Relaxed point defects in GeSi9 (R3m)

Each is one defect in a periodic cell, named by the atoms that it adds and removes. Nearby atoms may have rearranged, and its site needn't be the most stable one. Unless it was free, the lattice is the bulk crystal's, which may come from another functional.

One Ge vacancy (Ge6Si63, charge +2), loosely relaxed in r2SCAN:
69
Lattice="-7.7278 -6.6925 0 1.9319 -10.0387 0 0 -2.2308 15.7708" pbc="T T T"
Ge -3.964 -13.301 0.024
Ge -1.831 -10.092 0.005
Ge 0.066 -6.829 0.002
Ge -1.928 -3.358 0.016
Si -3.868 -13.365 2.414
Si -5.833 -10.038 2.385
Si -1.951 -10.027 2.398
Si -3.877 -6.667 2.39
Si -0.026 -6.7 2.401
Si -1.947 -3.361 2.411
Si -5.811 -16.727 2.773
Si -5.804 -14.445 3.199
Si -0.058 -11.187 3.194
Si -3.884 -11.138 3.16
Si -5.753 -7.835 3.189
Si -1.948 -7.806 3.173
Si -3.876 -4.46 3.188
Si -0.013 -4.469 3.178
Si -3.878 -11.139 5.52
Si -1.951 -7.799 5.529
Si -3.874 -4.456 5.539
Si -0.014 -4.47 5.534
Si -5.805 -14.5 5.58
Si -0.003 -11.147 5.571
Si -5.806 -7.799 5.579
Si -3.858 -15.611 6.324
Si -5.797 -12.255 6.311
Si -1.953 -12.269 6.3
Si -3.848 -8.934 6.327
Si -0.017 -8.914 6.316
Si -1.941 -5.582 6.312
Si 0.002 -2.244 6.311
Si -3.86 -15.616 8.677
Si -5.797 -12.267 8.67
Si -1.936 -12.263 8.654
Si -3.85 -8.934 8.696
Si -0.008 -8.914 8.674
Si -1.941 -5.58 8.667
Si -0.001 -2.232 8.665
Si -5.794 -16.729 9.416
Si -3.858 -13.385 9.431
Si -5.786 -10.042 9.44
Si -0.001 -6.681 9.442
Si -1.934 -3.352 9.409
Si -1.897 -10.06 9.479
Si -3.86 -6.709 9.451
Si -1.939 -3.36 11.748
Si -5.796 -16.719 11.76
Si -3.859 -13.382 11.789
Si -5.787 -10.039 11.793
Si -3.848 -6.7 11.811
Si 0.001 -6.682 11.805
Si -1.892 -10.065 11.856
Si -5.816 -7.803 12.546
Si -5.795 -14.49 12.557
Si -1.928 -14.512 12.561
Si -3.845 -11.16 12.58
Si 0.087 -11.215 12.608
Si -1.913 -7.822 12.579
Si -0.009 -4.431 12.556
Si -1.943 -14.567 14.903
Si -5.877 -14.412 14.897
Si -3.8 -11.139 14.921
Si -1.897 -7.878 14.911
Si -5.927 -7.715 14.878
Si -0.148 -4.237 14.902
Si 0.467 -11.519 14.955
Ge -5.872 -12.097 15.759
Ge -3.967 -8.87 15.759

One Ge vacancy (Ge6Si63, charge -2), loosely relaxed in r2SCAN:
69
Lattice="-7.7278 -6.6925 0 1.9319 -10.0387 0 0 -2.2308 15.7708" pbc="T T T"
Si -5.8 -16.912 2.145
Si -3.887 -13.47 2.376
Si -5.775 -10.072 2.363
Si -1.921 -10.108 2.379
Si 0.019 -6.758 2.369
Si -3.865 -6.731 2.386
Si -1.929 -3.375 2.396
Si -5.796 -14.669 3.077
Si -3.861 -11.224 3.14
Si -5.804 -7.852 3.15
Si -1.919 -7.866 3.142
Si 0.023 -4.508 3.142
Si 0.036 -11.195 3.181
Si -3.853 -4.509 3.16
Si -5.805 -14.568 5.467
Si -3.871 -11.19 5.502
Si -0.001 -11.161 5.542
Si -5.798 -7.823 5.512
Si -1.932 -7.839 5.507
Si -3.865 -4.482 5.526
Si 0.003 -4.491 5.506
Si -3.86 -15.641 6.314
Si -5.792 -12.329 6.271
Si -1.927 -12.289 6.31
Si -3.861 -8.955 6.288
Si 0.005 -8.938 6.338
Si -1.922 -5.611 6.3
Si 0.009 -2.256 6.307
Si -5.803 -12.289 8.642
Si -3.871 -15.621 8.679
Si -1.937 -12.269 8.674
Si -3.868 -8.936 8.654
Si -0.004 -8.899 8.71
Si -1.935 -5.589 8.665
Si -0.007 -2.239 8.667
Si -5.788 -10.064 9.429
Si -1.936 -3.363 9.448
Si -5.796 -16.738 9.474
Si -3.863 -13.389 9.463
Si -1.927 -10.037 9.472
Si -3.861 -6.712 9.457
Si 0.008 -6.661 9.521
Si -5.815 -16.719 11.837
Si -3.875 -13.365 11.828
Si -5.833 -10.04 11.785
Si -1.937 -10.006 11.839
Si -3.874 -6.686 11.825
Si -1.925 -3.35 11.801
Si -0.002 -6.54 11.913
Si -5.817 -14.464 12.615
Si -1.933 -14.5 12.593
Si -0.016 -11.171 12.597
Si -3.875 -11.126 12.605
Si -5.8 -7.826 12.588
Si -1.905 -7.76 12.61
Si -0.001 -4.283 12.839
Si 0.154 -11.437 14.938
Si -5.987 -8.11 14.933
Si -1.961 -14.621 14.951
Si -5.824 -14.412 14.97
Si -3.856 -11.149 14.967
Si -1.834 -7.699 14.965
Si -0.027 -3.181 15.376
Ge -3.968 -15.772 15.732
Ge -1.939 -12.347 15.73
Ge -5.984 -12.017 15.729
Ge 0.043 -9.045 15.725
Ge -3.828 -8.868 15.741
Ge -1.719 -5.306 15.76

One Ge vacancy (Ge6Si63, charge +1, atomic moments summing to 0.4 μB), loosely relaxed in r2SCAN:
69
Lattice="-7.7278 -6.6925 0 1.9319 -10.0387 0 0 -2.2308 15.7708" pbc="T T T"
Ge -3.973 -13.31 0.034
Ge -1.834 -10.089 0.013
Ge -5.895 -9.845 0.004
Ge 0.064 -6.843 0.009
Ge -3.982 -6.635 0.002
Ge -1.92 -3.348 0.021
Si -3.878 -13.366 2.428
Si -5.819 -10.016 2.404
Si -1.92 -10.042 2.409
Si -3.875 -6.682 2.406
Si 0.004 -6.712 2.411
Si -1.941 -3.349 2.42
Si -5.794 -16.724 2.47
Si -5.792 -14.495 3.205
Si 0.002 -11.164 3.194
Si -3.872 -11.136 3.165
Si -5.782 -7.807 3.203
Si -1.933 -7.811 3.173
Si -3.871 -4.459 3.185
Si -0.002 -4.47 3.171
Si -3.874 -11.138 5.527
Si -1.941 -7.806 5.533
Si -3.872 -4.453 5.541
Si -0.005 -4.47 5.533
Si -5.795 -14.503 5.563
Si 0.005 -11.147 5.552
Si -5.795 -7.804 5.564
Si -3.854 -15.617 6.326
Si -5.791 -12.268 6.31
Si -1.937 -12.26 6.297
Si -3.85 -8.929 6.332
Si -0.002 -8.918 6.318
Si -1.936 -5.583 6.306
Si 0.009 -2.24 6.311
Si -3.86 -15.614 8.677
Si -5.797 -12.268 8.669
Si -1.939 -12.262 8.652
Si -3.852 -8.935 8.698
Si -0.008 -8.914 8.676
Si -1.944 -5.584 8.663
Si -0.001 -2.235 8.663
Si -5.793 -16.73 9.418
Si -3.856 -13.383 9.441
Si -5.788 -10.045 9.446
Si -0.003 -6.681 9.448
Si -1.938 -3.355 9.403
Si -1.902 -10.058 9.48
Si -3.864 -6.71 9.46
Si -1.949 -3.358 11.741
Si -5.808 -16.72 11.764
Si -3.868 -13.38 11.798
Si -5.798 -10.038 11.8
Si -3.859 -6.701 11.821
Si -0.008 -6.68 11.813
Si -1.894 -10.067 11.857
Si -5.803 -14.49 12.569
Si -1.935 -14.51 12.569
Si -3.852 -11.155 12.588
Si 0.076 -11.219 12.617
Si -5.829 -7.805 12.559
Si -1.921 -7.825 12.588
Si -0.022 -4.428 12.562
Si -1.95 -14.571 14.913
Si -5.887 -14.403 14.911
Si -3.81 -11.138 14.932
Si -1.904 -7.879 14.924
Si -5.972 -7.74 14.897
Si -0.167 -4.163 14.905
Si 0.484 -11.556 14.952

One Ge vacancy (Ge6Si63, charge -1, atomic moments summing to 0.4 μB), loosely relaxed in r2SCAN:
69
Lattice="-7.7278 -6.6925 0 1.9319 -10.0387 0 0 -2.2308 15.7708" pbc="T T T"
Si -5.828 -16.798 2.341
Si -5.812 -10.047 2.271
Si -3.882 -13.425 2.378
Si -1.948 -10.072 2.379
Si -3.875 -6.707 2.373
Si -0.008 -6.701 2.376
Si -1.934 -3.339 2.363
Si -5.809 -14.551 3.129
Si -3.891 -11.178 3.127
Si -5.803 -7.853 3.137
Si -1.933 -7.834 3.146
Si -3.857 -4.482 3.144
Si 0.01 -4.461 3.136
Si -0.012 -11.185 3.198
Si -5.802 -14.542 5.499
Si -3.871 -11.185 5.497
Si -0.01 -11.181 5.543
Si -5.799 -7.84 5.503
Si -1.931 -7.835 5.512
Si -3.865 -4.486 5.514
Si -0.002 -4.487 5.502
Si -3.858 -15.655 6.297
Si -5.791 -12.308 6.283
Si -1.932 -12.303 6.317
Si -3.855 -8.959 6.292
Si 0.006 -8.956 6.311
Si -1.926 -5.608 6.306
Si 0.006 -2.266 6.308
Si -5.791 -12.308 8.644
Si -3.863 -15.654 8.663
Si -1.933 -12.307 8.683
Si -3.851 -8.961 8.656
Si 0.007 -8.957 8.668
Si -1.933 -5.614 8.674
Si 0.006 -2.275 8.67
Si -5.773 -10.086 9.437
Si 0.018 -6.731 9.443
Si -5.784 -16.777 9.458
Si -3.858 -13.427 9.454
Si -1.911 -10.075 9.464
Si -3.86 -6.741 9.464
Si -1.916 -3.393 9.478
Si -5.783 -16.782 11.823
Si -3.856 -13.421 11.813
Si -5.774 -10.1 11.796
Si -1.909 -10.069 11.831
Si -3.866 -6.741 11.836
Si 0.025 -6.727 11.801
Si -1.899 -3.412 11.856
Si -5.777 -14.549 12.601
Si -1.925 -14.549 12.609
Si -3.829 -11.189 12.602
Si 0.021 -11.211 12.615
Si -5.796 -7.891 12.608
Si -1.898 -7.827 12.606
Si 0.065 -4.53 12.631
Si -1.95 -14.59 14.963
Si -5.778 -14.424 14.951
Si 0.031 -11.258 14.974
Si -3.889 -11.157 14.953
Si -5.951 -8.041 14.965
Si -1.847 -7.638 14.956
Ge -6.057 -12.046 15.581
Ge -3.942 -15.744 15.747
Ge -1.982 -12.317 15.738
Ge -3.826 -8.87 15.731
Ge 0.03 -8.926 15.739
Ge -1.7 -5.226 15.728
Si -0.157 -2.636 15.751

One Si vacancy (Ge7Si62, charge +2), loosely relaxed in r2SCAN:
69
Lattice="-7.7278 -6.6925 0 1.9319 -10.0387 0 0 -2.2308 15.7708" pbc="T T T"
Si -3.845 -13.405 2.357
Si -1.932 -10.06 2.385
Si -5.823 -10.047 2.37
Si 0.007 -6.747 2.381
Si -3.847 -6.632 2.364
Si -1.879 -3.38 2.367
Si -5.76 -14.44 3.201
Si -3.9 -11.167 3.2
Si -0.078 -11.236 3.217
Si -5.752 -7.8 3.191
Si -1.952 -7.822 3.19
Si 0.026 -4.492 3.207
Si -3.842 -4.421 3.196
Si -5.79 -14.532 5.544
Si -3.877 -11.16 5.539
Si 0.025 -11.142 5.545
Si -5.836 -7.785 5.535
Si -1.941 -7.804 5.54
Si -3.857 -4.457 5.544
Si -0.004 -4.475 5.553
Si -3.848 -15.611 6.336
Si -5.797 -12.278 6.314
Si -1.932 -12.27 6.303
Si -3.86 -8.932 6.301
Si -0.004 -8.92 6.331
Si -1.933 -5.583 6.334
Si 0.002 -2.247 6.332
Si -3.867 -15.613 8.687
Si -5.798 -12.277 8.675
Si -1.927 -12.256 8.664
Si -3.882 -8.917 8.671
Si -0.002 -8.916 8.686
Si -1.942 -5.577 8.693
Si -0.005 -2.228 8.683
Si -3.854 -13.383 9.437
Si -5.798 -10.044 9.446
Si -1.926 -10.039 9.444
Si -1.928 -3.346 9.448
Si -5.791 -16.734 9.454
Si -3.869 -6.699 9.465
Si 0.001 -6.686 9.457
Si -5.8 -16.724 11.812
Si -3.86 -13.379 11.795
Si -0.005 -13.384 11.807
Si -5.794 -10.039 11.806
Si -1.936 -10.034 11.812
Si -3.867 -6.695 11.823
Si 0.002 -6.687 11.818
Si -5.786 -14.497 12.573
Si -1.928 -14.503 12.572
Si -3.856 -11.158 12.576
Si 0.02 -11.167 12.585
Si -5.808 -7.82 12.587
Si -1.923 -7.811 12.576
Si 0.005 -4.446 12.581
Si -5.79 -14.503 14.916
Si -1.922 -14.493 14.915
Si -3.866 -11.154 14.923
Si -1.923 -7.809 14.916
Si -0.037 -11.131 14.967
Si -5.756 -7.785 14.955
Si 0.003 -4.496 14.956
Ge -3.845 -15.599 15.742
Ge -7.717 -8.923 15.681
Ge -1.936 -5.596 15.75
Ge -5.774 -12.286 15.752
Ge -1.945 -12.283 15.764
Ge -3.833 -8.931 15.751
Ge 0.014 -8.904 15.762

One Si vacancy (Ge7Si62, charge -2), loosely relaxed in r2SCAN:
69
Lattice="-7.7278 -6.6925 0 1.9319 -10.0387 0 0 -2.2308 15.7708" pbc="T T T"
Ge -5.816 -10.001 0.01
Ge -3.881 -6.658 0.004
Ge -0.008 -6.724 0.014
Ge -1.897 -3.301 0.006
Ge -5.801 -16.64 0.301
Si -4.01 -13.63 2.405
Si -1.962 -10.101 2.407
Si -5.832 -9.917 2.423
Si 0.119 -6.917 2.424
Si -3.857 -6.645 2.423
Si -1.821 -3.19 2.417
Si -5.817 -15.412 2.99
Si -3.957 -11.252 3.133
Si -1.95 -7.838 3.142
Si 0.041 -4.527 3.137
Si -3.809 -4.374 3.148
Si 0.185 -10.834 3.162
Si -5.949 -7.518 3.16
Si -5.795 -14.658 5.373
Si -3.881 -11.205 5.495
Si 0.006 -11.152 5.513
Si -5.764 -7.81 5.5
Si -1.919 -7.846 5.51
Si -3.854 -4.472 5.514
Si 0.021 -4.493 5.498
Si -5.79 -12.394 6.221
Si -3.848 -15.639 6.316
Si -1.919 -12.288 6.288
Si -3.852 -8.967 6.283
Si 0.021 -8.95 6.34
Si -1.913 -5.607 6.283
Si 0.027 -2.245 6.279
Si -5.802 -12.316 8.606
Si -3.863 -8.944 8.643
Si -1.928 -5.591 8.646
Si 0.004 -2.246 8.642
Si -3.854 -15.62 8.668
Si -1.934 -12.274 8.654
Si -0.005 -8.925 8.69
Si -5.784 -16.746 9.447
Si -3.858 -13.396 9.448
Si -5.786 -10.079 9.411
Si -3.851 -6.713 9.439
Si -1.925 -3.363 9.435
Si -1.927 -10.05 9.458
Si 0.007 -6.699 9.467
Si -5.801 -16.734 11.805
Si -3.871 -13.383 11.813
Si -5.803 -10.05 11.778
Si -1.935 -10.038 11.819
Si -3.867 -6.702 11.802
Si -0.003 -6.671 11.833
Si -1.935 -3.352 11.798
Si -5.796 -14.501 12.607
Si -1.93 -14.512 12.591
Si -3.864 -11.153 12.597
Si 0.001 -11.168 12.59
Si -5.792 -7.827 12.574
Si -1.924 -7.804 12.608
Si 0.008 -4.438 12.627
Si 0.037 -11.183 14.937
Si -5.866 -7.836 14.924
Si -5.816 -14.486 14.968
Si -1.947 -14.501 14.953
Si -3.872 -11.129 14.953
Si -1.93 -7.782 14.967
Si 0.001 -4.326 14.992
Ge -3.875 -15.646 15.768
Ge -1.927 -12.265 15.762

One Si vacancy (Ge7Si62, charge +1, atomic moments summing to 0.4 μB), loosely relaxed in r2SCAN:
69
Lattice="-7.7278 -6.6925 0 1.9319 -10.0387 0 0 -2.2308 15.7708" pbc="T T T"
Ge -1.954 -10.05 -0.001
Si -3.873 -13.444 2.379
Si -1.954 -10.067 2.393
Si -5.795 -10.048 2.387
Si -3.821 -6.653 2.386
Si -0.01 -6.72 2.393
Si -1.886 -3.318 2.388
Si -5.823 -14.535 3.146
Si -0.005 -11.112 3.148
Si -5.754 -7.784 3.146
Si -3.903 -11.204 3.197
Si -1.944 -7.828 3.19
Si 0.018 -4.461 3.198
Si -3.837 -4.423 3.189
Si -5.801 -14.541 5.51
Si -3.87 -11.164 5.538
Si 0.025 -11.136 5.504
Si -5.811 -7.793 5.511
Si -1.933 -7.81 5.543
Si -3.856 -4.455 5.541
Si -0.004 -4.468 5.547
Si -3.855 -15.616 6.313
Si -5.796 -12.288 6.296
Si -1.92 -12.265 6.294
Si -3.863 -8.929 6.298
Si 0 -8.929 6.333
Si -1.931 -5.584 6.331
Si 0.009 -2.231 6.309
Si -3.867 -15.617 8.671
Si -5.8 -12.281 8.662
Si -1.922 -12.256 8.657
Si -3.875 -8.922 8.665
Si 0.002 -8.92 8.689
Si -1.937 -5.577 8.693
Si -0.002 -2.226 8.666
Si -3.851 -13.386 9.426
Si -5.796 -10.045 9.439
Si -1.923 -3.343 9.45
Si -5.787 -16.737 9.459
Si -1.925 -10.039 9.45
Si -3.868 -6.702 9.461
Si 0.005 -6.689 9.464
Si -5.797 -16.731 11.819
Si -3.862 -13.382 11.787
Si -5.797 -10.04 11.803
Si -1.933 -10.039 11.816
Si -3.87 -6.695 11.823
Si 0.001 -6.683 11.828
Si -1.934 -3.345 11.813
Si -5.785 -14.5 12.576
Si -1.93 -14.503 12.577
Si -3.858 -11.159 12.575
Si 0.018 -11.167 12.601
Si -5.806 -7.825 12.607
Si -1.926 -7.812 12.58
Si 0.007 -4.442 12.602
Si -5.795 -14.507 14.922
Si -1.925 -14.495 14.923
Si -3.871 -11.15 14.922
Si -1.93 -7.804 14.922
Si -0.036 -11.138 14.981
Si -5.769 -7.795 14.981
Si 0.003 -4.485 14.982
Ge -3.849 -15.602 15.76
Ge -5.773 -12.29 15.765
Ge 1.926 -12.264 15.764
Ge -3.833 -8.931 15.767
Ge 0.002 -8.905 15.769
Ge -1.937 -5.592 15.768

One Si vacancy (Ge7Si62, charge -1, atomic moments summing to 0.5 μB), loosely relaxed in r2SCAN:
69
Lattice="-7.7278 -6.6925 0 1.9319 -10.0387 0 0 -2.2308 15.7708" pbc="T T T"
Ge -3.866 -13.422 0.017
Ge -1.936 -10.068 0.018
Ge -5.782 -10.047 0.023
Ge -3.846 -6.71 0.028
Ge 0.014 -6.72 0.031
Ge -1.914 -3.35 0.02
Si -3.98 -13.56 2.424
Si -1.981 -10.101 2.426
Si -5.821 -9.912 2.43
Si 0.081 -6.812 2.445
Si -3.844 -6.678 2.437
Si -1.859 -3.194 2.425
Si -5.861 -14.991 3.129
Si 0.119 -10.89 3.139
Si -5.947 -7.544 3.089
Si -3.97 -11.23 3.156
Si -1.933 -7.835 3.159
Si 0.026 -4.468 3.151
Si -3.823 -4.398 3.155
Si -5.783 -7.799 5.446
Si -5.802 -14.586 5.481
Si -3.877 -11.18 5.51
Si 0.01 -11.144 5.489
Si -1.929 -7.833 5.521
Si -3.86 -4.463 5.518
Si 0.005 -4.469 5.51
Si -3.847 -15.643 6.312
Si -5.796 -12.327 6.263
Si -1.917 -12.276 6.286
Si 0.002 -8.951 6.341
Si -3.873 -8.94 6.281
Si -1.921 -5.594 6.29
Si 0.025 -2.226 6.275
Si -5.798 -12.303 8.634
Si -3.864 -8.941 8.641
Si 0.002 -2.241 8.64
Si -3.856 -15.628 8.667
Si -1.933 -12.276 8.651
Si -0.004 -8.938 8.687
Si -1.932 -5.592 8.651
Si -3.853 -13.402 9.444
Si -5.788 -10.067 9.421
Si -3.85 -6.717 9.442
Si 0.006 -6.71 9.448
Si -1.924 -3.362 9.434
Si -5.782 -16.752 9.454
Si -1.931 -10.057 9.457
Si -5.795 -16.747 11.815
Si -3.863 -13.4 11.806
Si -5.794 -10.059 11.784
Si -1.932 -10.054 11.816
Si -3.855 -6.714 11.801
Si 0.001 -6.708 11.805
Si -1.936 -3.362 11.8
Si -5.787 -14.516 12.599
Si -1.927 -14.528 12.593
Si -3.857 -11.173 12.589
Si 0.008 -11.179 12.603
Si -5.782 -7.835 12.581
Si -1.917 -7.827 12.605
Si 0.009 -4.479 12.576
Si -3.861 -11.162 14.942
Si -5.783 -7.83 14.935
Si 0.009 -4.482 14.93
Si -5.797 -14.513 14.958
Si -1.936 -14.524 14.952
Si -0.002 -11.178 14.964
Si -1.924 -7.819 14.967
Ge -7.711 -8.948 15.747

One interstitial Ge atom (Ge8Si63, charge +1, atomic moments summing to 0.2 μB), loosely relaxed in r2SCAN:
71
Lattice="-7.7278 -6.6925 0 1.9319 -10.0387 0 0 -2.2308 15.7708" pbc="T T T"
Ge 0.018 -6.683 0.002
Ge -1.909 -3.342 -0.001
Ge -5.769 -5.589 1.537
Si -5.816 -10.018 2.393
Si -1.938 -10.037 2.39
Si 0.02 -6.655 2.397
Si -1.911 -3.355 2.394
Si -3.848 -13.278 2.45
Si 1.823 -10.075 2.458
Si -3.744 -6.751 2.459
Si -5.808 -14.476 3.207
Si -0.082 -11.193 3.22
Si -3.87 -11.063 3.212
Si -5.786 -7.818 3.214
Si -1.809 -7.846 3.22
Si -3.805 -4.458 3.22
Si 0.014 -4.444 3.195
Si 0.012 -4.442 5.544
Si -5.786 -14.489 5.56
Si -3.855 -11.136 5.557
Si -0.003 -11.142 5.564
Si -5.788 -7.785 5.564
Si -1.912 -7.795 5.563
Si -3.851 -4.448 5.568
Si -3.844 -15.601 6.322
Si -5.781 -12.257 6.31
Si -1.92 -12.258 6.329
Si -3.842 -8.911 6.314
Si 0.02 -8.917 6.329
Si -1.903 -5.566 6.315
Si 0.013 -2.22 6.312
Si -3.854 -15.605 8.676
Si -5.787 -12.263 8.664
Si -1.924 -12.262 8.682
Si -3.853 -8.91 8.669
Si 0.011 -8.917 8.676
Si -1.916 -5.565 8.667
Si 0.009 -2.221 8.666
Si -5.779 -16.728 9.433
Si -3.848 -13.382 9.442
Si -5.776 -10.038 9.427
Si -1.916 -10.034 9.442
Si -3.838 -6.685 9.431
Si 0.02 -6.69 9.434
Si -1.912 -3.342 9.44
Si -5.801 -16.709 11.785
Si -3.856 -13.378 11.792
Si -5.787 -10.049 11.782
Si -1.927 -10.026 11.796
Si -3.838 -6.67 11.782
Si 0.009 -6.68 11.788
Si -1.92 -3.332 11.797
Si -5.779 -7.802 12.465
Si -5.78 -14.487 12.565
Si -1.912 -14.488 12.563
Si -3.846 -11.153 12.56
Si 0.015 -11.145 12.568
Si -1.911 -7.801 12.564
Si 0.015 -4.457 12.569
Si -5.784 -7.801 14.812
Si -5.819 -14.479 14.906
Si -1.883 -14.481 14.907
Si -3.855 -11.183 14.904
Si -0.023 -11.117 14.914
Si -1.894 -7.775 14.912
Si 0.016 -4.486 14.914
Ge -3.843 -15.54 15.718
Ge 1.888 -12.296 15.722
Ge -3.772 -8.965 15.718
Ge -5.773 -12.268 15.765
Ge -1.911 -12.274 15.762

One interstitial Si atom (Ge7Si64, charge -2), loosely relaxed in r2SCAN:
71
Lattice="-7.7278 -6.6925 0 1.9319 -10.0387 0 0 -2.2308 15.7708" pbc="T T T"
Ge -3.849 -13.377 0.002
Ge -1.934 -10.029 0.008
Ge 0.011 -6.675 0.005
Si -7.479 -7.955 1.801
Si -3.822 -13.441 2.405
Si -5.749 -10.09 2.407
Si -2.048 -10.002 2.416
Si 0.028 -6.657 2.415
Si -3.742 -6.642 2.382
Si -1.867 -3.231 2.376
Si -5.543 -7.879 3.122
Si -3.796 -4.427 3.146
Si -5.782 -14.402 3.222
Si -3.879 -11.238 3.196
Si -1.88 -7.782 3.187
Si 0.02 -4.413 3.181
Si -0.218 -11.126 3.285
Si 1.736 -9.954 3.694
Si -1.934 -7.792 5.54
Si -5.862 -7.743 5.459
Si -3.871 -4.437 5.518
Si -0.011 -4.428 5.538
Si -5.797 -14.415 5.568
Si -0.108 -11.171 5.606
Si -3.881 -11.137 5.557
Si -3.863 -15.58 6.294
Si -3.883 -8.882 6.284
Si 0.011 -8.913 6.278
Si -1.934 -5.554 6.291
Si -0.036 -2.197 6.274
Si -1.993 -12.281 6.39
Si -5.805 -12.211 6.361
Si -3.868 -8.91 8.638
Si -0.019 -8.917 8.64
Si -1.946 -5.557 8.646
Si -0.015 -2.218 8.637
Si -3.876 -15.599 8.652
Si -1.982 -12.273 8.716
Si -5.814 -12.236 8.699
Si -5.803 -16.727 9.43
Si -5.792 -10.007 9.444
Si -1.945 -10.034 9.442
Si -3.866 -6.682 9.424
Si -0.01 -6.697 9.423
Si -1.942 -3.333 9.439
Si -3.892 -13.387 9.482
Si -5.802 -16.73 11.789
Si -3.882 -13.383 11.824
Si -5.794 -10.019 11.788
Si -1.933 -10.035 11.79
Si -3.855 -6.679 11.779
Si -0.004 -6.706 11.765
Si -1.929 -3.341 11.792
Si 0.014 -4.489 12.514
Si -5.801 -14.511 12.585
Si -1.924 -14.494 12.582
Si 0.002 -11.151 12.585
Si -3.862 -11.144 12.581
Si -5.773 -7.793 12.565
Si -1.92 -7.808 12.568
Si 0.012 -4.457 14.843
Si -5.795 -14.494 14.931
Si -1.931 -14.483 14.932
Si -3.864 -11.138 14.93
Si -0.018 -11.13 14.935
Si -5.76 -7.772 14.902
Si -1.921 -7.786 14.915
Ge -7.692 -8.894 15.616
Ge -1.905 -5.552 15.735
Ge -5.787 -12.26 15.761
Ge -3.835 -8.908 15.753

One interstitial Si atom (Ge7Si64, charge +1, atomic moments summing to 0.3 μB), loosely relaxed in r2SCAN:
71
Lattice="-7.7278 -6.6925 0 1.9319 -10.0387 0 0 -2.2308 15.7708" pbc="T T T"
Ge -3.855 -6.689 0.036
Ge -3.94 -13.413 0.061
Ge -5.711 -10.076 0.053
Ge -1.961 -10.016 0.05
Ge -7.672 -6.691 0.062
Ge -0.008 -6.641 0.076
Ge -1.936 -3.389 0.067
Si -5.795 -10.031 2.448
Si -3.871 -6.682 2.434
Si -5.8 -16.719 2.468
Si -3.879 -13.381 2.456
Si -1.937 -10.025 2.463
Si -0.011 -6.672 2.47
Si -1.937 -3.337 2.477
Si -5.803 -14.493 3.222
Si -3.859 -11.155 3.212
Si 0.002 -11.147 3.215
Si -5.788 -7.805 3.205
Si -1.934 -7.799 3.209
Si -3.866 -4.463 3.208
Si 0.007 -4.451 3.221
Si -5.805 -14.498 5.574
Si -3.869 -11.152 5.564
Si -0.004 -11.149 5.567
Si -5.796 -7.802 5.561
Si -1.936 -7.811 5.559
Si -3.868 -4.46 5.561
Si -0.001 -4.452 5.571
Si -3.86 -15.616 6.334
Si -5.793 -12.27 6.338
Si -1.932 -12.271 6.317
Si -3.857 -8.925 6.334
Si 0.003 -8.926 6.337
Si -1.926 -5.583 6.313
Si 0.012 -2.226 6.325
Si -3.867 -15.612 8.686
Si -5.802 -12.263 8.688
Si -1.961 -12.256 8.666
Si -3.868 -8.917 8.687
Si -0.003 -8.922 8.69
Si -1.936 -5.592 8.665
Si 0.018 -2.216 8.672
Si -1.931 -3.344 9.337
Si -3.867 -13.387 9.449
Si -5.787 -16.731 9.453
Si -5.788 -10.039 9.452
Si -1.928 -10.038 9.452
Si -3.861 -6.69 9.455
Si 0.006 -6.693 9.454
Si -1.939 -3.347 11.687
Si -5.778 -16.728 11.805
Si -3.901 -13.381 11.804
Si -5.781 -10.027 11.806
Si -1.949 -10.041 11.805
Si -3.857 -6.709 11.811
Si -0.013 -6.708 11.809
Si -5.808 -14.51 12.6
Si -1.959 -14.511 12.568
Si -3.857 -11.163 12.589
Si 0.01 -11.128 12.567
Si -5.784 -7.808 12.593
Si -1.924 -7.818 12.602
Si 0.029 -4.477 12.562
Si -0.011 -13.41 14.119
Si -5.818 -14.506 14.942
Si -3.867 -11.127 14.932
Si -5.775 -7.811 14.937
Si -1.945 -7.815 14.943
Si -2.015 -14.523 14.977
Si 0.007 -11.088 14.955
Si 0.055 -4.495 14.977

One interstitial Si atom (Ge7Si64, charge -1, atomic moments summing to 0.3 μB), loosely relaxed in r2SCAN:
71
Lattice="-7.7278 -6.6925 0 1.9319 -10.0387 0 0 -2.2308 15.7708" pbc="T T T"
Si 0.094 -1.331 1.795
Si -3.841 -13.401 2.4
Si -5.774 -10.063 2.385
Si -1.975 -10.002 2.396
Si -3.824 -6.666 2.381
Si -0.003 -6.666 2.407
Si -1.904 -3.307 2.37
Si -5.789 -14.379 3.231
Si -3.845 -11.189 3.183
Si -0.112 -11.158 3.224
Si -5.648 -7.87 3.186
Si -1.92 -7.782 3.185
Si -3.848 -4.448 3.159
Si 0.017 -4.434 3.184
Si -5.868 -16.633 3.77
Si -3.86 -11.122 5.546
Si -5.814 -7.756 5.534
Si -1.928 -7.779 5.54
Si -3.865 -4.427 5.525
Si -0.004 -4.424 5.54
Si -5.784 -14.391 5.582
Si -0.044 -11.136 5.571
Si -3.852 -15.569 6.312
Si -3.844 -8.889 6.316
Si 0.021 -8.888 6.285
Si -1.929 -5.546 6.295
Si -0.014 -2.2 6.298
Si -1.96 -12.255 6.358
Si -5.788 -12.188 6.36
Si -0.012 -8.913 8.643
Si -3.868 -15.595 8.667
Si -1.962 -12.262 8.696
Si -5.805 -12.23 8.698
Si -3.858 -8.908 8.663
Si -1.942 -5.555 8.65
Si -0.009 -2.215 8.655
Si -5.797 -16.721 9.432
Si -5.787 -10.006 9.45
Si -1.932 -10.031 9.443
Si -3.86 -6.68 9.435
Si -0.003 -6.692 9.417
Si -1.938 -3.332 9.436
Si -3.878 -13.376 9.468
Si -5.802 -16.728 11.788
Si -3.878 -13.381 11.814
Si -0.003 -13.38 11.788
Si -5.796 -10.022 11.792
Si -1.932 -10.038 11.788
Si -3.862 -6.68 11.791
Si -0.007 -6.711 11.76
Si 0.008 -4.492 12.5
Si -5.801 -14.507 12.575
Si -1.927 -14.494 12.58
Si 0.003 -11.151 12.573
Si -3.861 -11.146 12.573
Si -5.784 -7.798 12.57
Si -1.926 -7.813 12.564
Si -0.002 -4.473 14.825
Si -5.802 -14.499 14.923
Si -1.939 -14.488 14.929
Si -3.868 -11.145 14.92
Si -0.026 -11.129 14.916
Si -5.78 -7.783 14.914
Si -1.936 -7.803 14.91
Ge -7.724 -8.911 15.616
Ge -5.793 -12.266 15.739
Ge -1.919 -5.574 15.725
Ge -3.859 -15.611 15.769
Ge -1.934 -12.26 15.762
Ge -3.854 -8.921 15.75
Ge 0.002 -8.911 15.767
